Relaxed surfaces of NaBaBO3 (C2/m)

Miller indices refer to the conventional cell with roughly a = 9.6 Å, b = 5.6 Å, c = 6.2 Å, beta = 98.8°. A slab's termination, or an adsorbate's site, needn't be the most stable one. Unless it was free, the lattice is the bulk crystal's, which may come from another functional.

A (001) slab (8 B, 8 Ba, 8 Na and 24 O atoms), relaxed in r2SCAN with the first 22 atoms held:
48
Lattice="5.534 0 0 0.0541 9.6161 0 0 0 27.9565" pbc="T T F"
O 4.892 2.211 12.218
O 0.555 4.271 12.218
O 2.152 7.019 12.218
O 3.349 9.079 12.218
Ba 2.153 1.965 12.416
B 4.916 3.575 12.45
Ba 4.947 6.773 12.416
B 2.176 8.383 12.45
O 3.777 4.237 12.883
O 1.037 9.045 12.883
Na 4.699 0.485 13.978
Na 1.959 5.293 13.978
O 2.88 1.542 15.073
O 0.14 6.35 15.073
B 1.742 2.204 15.507
Ba 4.505 3.814 15.541
B 4.536 7.012 15.507
Ba 1.765 8.622 15.541
O 0.569 1.507 15.738
O 1.766 3.568 15.738
O 3.363 6.315 15.738
O 4.56 8.376 15.738
Na 5.403 0.113 8.117
O 3.676 1.052 8.913
O 0.986 5.882 9.136
B 2.548 1.694 9.377
B 5.378 6.568 9.427
O 5.354 7.966 9.42
O 1.339 1.005 9.477
Ba 5.304 3.459 9.517
Ba 2.585 8.034 9.526
O 2.603 2.982 9.864
O 4.238 5.916 9.873
Na 5.089 0.284 10.933
Na 2.379 5.019 10.878
Na 1.568 5.494 17.023
Na 4.279 0.759 17.079
O 4.055 2.796 18.093
O 2.473 9.479 18.083
Ba 1.354 2.32 18.439
Ba 4.127 7.361 18.431
O 5.318 4.774 18.479
O 1.357 7.428 18.536
B 1.334 8.827 18.529
B 4.11 4.085 18.579
O 0.192 9.513 18.821
O 2.982 4.727 19.043
Na 1.254 5.665 19.839

A (001) slab (4 B, 4 Ba, 4 Na and 12 O atoms), relaxed in r2SCAN with the first 11 atoms held:
24
Lattice="5.534 0 0 2.74 4.8081 0 0 0 26.6776" pbc="T T F"
Ba 1.711 0.994 11.223
B 4.482 2.604 11.189
O 4.506 1.24 11.42
O 3.309 3.301 11.42
Na 7.021 4.08 12.699
O 2.46 0.051 13.978
O 1.263 2.112 13.978
B 1.287 0.748 14.21
Ba 4.058 2.358 14.176
O 0.148 0.086 14.643
Na 6.604 3.837 15.738
Ba 4.92 2.859 8.017
O 3.333 0.562 8.105
O 2.138 2.617 8.105
B 2.164 1.258 8.258
O 1.025 0.596 8.696
Na 7.479 4.346 9.552
O 5.628 3.271 10.816
Ba 0.944 0.549 17.123
O 4.902 2.849 17.186
B 3.713 2.158 17.41
O 3.726 0.778 17.473
O 2.521 2.852 17.473
Na 6.408 3.724 18.63

A (101) slab (10 B, 10 Ba, 10 Na and 30 O atoms), relaxed in r2SCAN:
60
Lattice="5.5609 0 0 0 12.163 0 0 0 26.3973" pbc="T T F"
Ba 0 5.547 8.123
B 2.78 11.703 8.134
O 1.592 0.237 8.205
O 3.969 0.237 8.205
O 2.78 10.303 8.219
O 2.78 5.756 8.324
Na 0 1.82 8.41
Na 2.78 8.132 8.611
B 2.78 4.411 8.739
Ba 0 10.51 8.777
O 1.574 3.785 9.002
O 3.987 3.785 9.002
O 1.193 8.264 10.243
O 4.368 8.264 10.243
Ba 2.78 1.526 10.277
B 0 7.594 10.383
O 0 6.22 10.64
Na 2.78 10.025 10.805
O 0 1.525 10.948
Na 0 3.828 10.898
B 0 0.163 11.21
Ba 2.78 6.201 11.257
O 1.189 11.632 11.347
O 4.372 11.632 11.347
O 1.591 4.17 12.735
O 3.97 4.17 12.735
Ba 0 9.56 12.747
B 2.78 3.461 12.862
O 2.78 2.118 13.157
Na 0 5.811 13.199
O 2.78 9.504 13.24
Na 2.78 11.893 13.199
B 2.78 8.161 13.535
Ba 0 2.062 13.65
O 1.591 7.452 13.663
O 3.97 7.452 13.663
Ba 2.78 5.421 15.14
O 1.189 12.153 15.051
O 4.372 12.153 15.051
B 0 11.459 15.187
O 0 10.097 15.45
Na 0 7.795 15.499
Na 2.78 1.598 15.592
O 0 5.402 15.757
B 0 4.029 16.014
Ba 2.78 10.096 16.12
O 1.193 3.358 16.155
O 4.368 3.358 16.155
O 1.574 7.837 17.395
O 3.987 7.837 17.395
Ba 0 1.112 17.62
B 2.78 7.212 17.659
Na 2.78 3.49 17.786
Na 0 9.802 17.988
O 2.78 5.866 18.074
O 2.78 1.32 18.179
O 1.592 11.385 18.192
O 3.969 11.385 18.192
Ba 0 6.075 18.275
B 2.78 12.082 18.263

A (201) slab (12 B, 12 Ba, 12 Na and 36 O atoms), relaxed in r2SCAN:
72
Lattice="8.8174 0 0 -3.5072 10.5544 0 0 0 26.2271" pbc="T T F"
Na 5.249 10.534 8.181
Ba 5.578 1.958 8.349
Ba 3.864 7.059 8.338
O 4.755 4.518 8.437
O 3.124 9.849 8.364
B 2.058 9.49 9.202
B 3.695 4.169 9.261
O 0.177 1.664 9.576
O -2.346 9.336 9.573
O 1.177 10.466 9.645
O 3.595 2.858 9.713
O 2.833 5.162 9.708
Na 0.565 6.032 9.708
O 1.979 8.192 9.685
Na 2.405 0.804 9.788
O -0.406 3.98 9.908
O -1.424 7.134 9.897
B -2.461 8.014 9.948
B -0.7 2.653 9.965
O 6.866 2.253 10.502
O 5.112 7.579 10.471
Ba 6.216 5.004 11.019
Ba 4.375 10.237 11.156
Na 4.809 1.615 11.506
Na 3.042 6.86 11.474
Ba -0.046 8.739 11.546
Ba 1.662 3.518 11.587
O 2.695 0.883 12.137
O 0.921 6.177 12.165
B 1.523 0.495 12.752
B -0.235 5.791 12.836
O 4.32 5.615 13.039
O -2.225 9.717 13.049
O 0.542 1.425 13.069
Na 7.221 2.45 13.119
O 5.094 3.36 13.076
Na 5.485 7.633 13.108
O 6.114 0.366 13.178
O -0.431 4.467 13.188
O -1.205 6.722 13.152
O 3.347 8.657 13.158
B 4.124 4.291 13.391
B 2.366 9.587 13.475
O 2.968 3.905 14.062
O 1.194 9.199 14.09
Ba 2.227 6.564 14.64
Ba 3.935 1.343 14.681
Na -0.92 8.467 14.721
Na 0.847 3.222 14.753
Ba 4.824 10.399 15.071
Ba 6.49 5.078 15.208
O 5.84 7.829 15.725
O 7.595 2.503 15.757
B 6.35 2.068 16.279
O 5.313 2.949 16.33
O 4.295 6.103 16.319
B 4.589 7.429 16.262
Na 1.484 9.278 16.439
O 1.91 1.89 16.542
Na 3.324 4.05 16.519
O 1.056 4.92 16.519
O 0.294 7.224 16.514
O -0.795 10.171 16.582
O 6.235 0.746 16.654
O 3.712 8.418 16.651
B 1.831 0.592 17.025
B 0.194 5.914 16.966
O -0.866 5.564 17.79
O 0.765 0.233 17.863
Ba 0.025 3.023 17.889
Ba -1.689 8.124 17.878
Na 3.951 10.103 18.046

A (110) slab (6 B, 6 Ba, 6 Na and 18 O atoms), relaxed in r2SCAN with the first 14 atoms held:
36
Lattice="5.534 0 0 -0.8351 6.0976 0 0 0 30.1784" pbc="T T F"
Na 2.322 2.666 12.693
Na 1.905 5.715 12.693
O 0.501 3.879 13.571
O 3.723 4.539 13.659
Ba 5.286 1.057 14.292
B 4.862 4.054 14.284
O 2.547 1.235 14.553
O 4.838 3.715 15.625
B 2.523 0.895 15.894
Ba 2.099 3.892 15.887
O 3.662 0.41 16.519
O 1.35 1.071 16.607
Na 5.062 2.283 17.486
Na 4.645 5.332 17.486
Na 4.67 5.228 8.064
O 3.276 3.704 8.816
O 1.17 4.919 8.812
B 2.181 4.246 9.452
Ba 2.52 1.271 9.6
O 5.182 0.69 9.746
O 2.091 4.057 10.841
B 5.254 1.008 11.085
Ba 4.929 4.156 11.063
O 0.914 0.826 11.77
O 4.134 1.477 11.758
O 3.228 3.498 18.401
O 0.913 4.146 18.42
Ba 2.535 0.707 19.107
B 2.032 3.663 19.088
O 5.225 0.628 19.332
O 1.956 3.321 20.42
Ba 4.83 3.913 20.575
B 5.329 0.8 20.721
O 0.896 0.247 21.341
O 4.33 1.47 21.383
Na 2.284 1.768 22.113
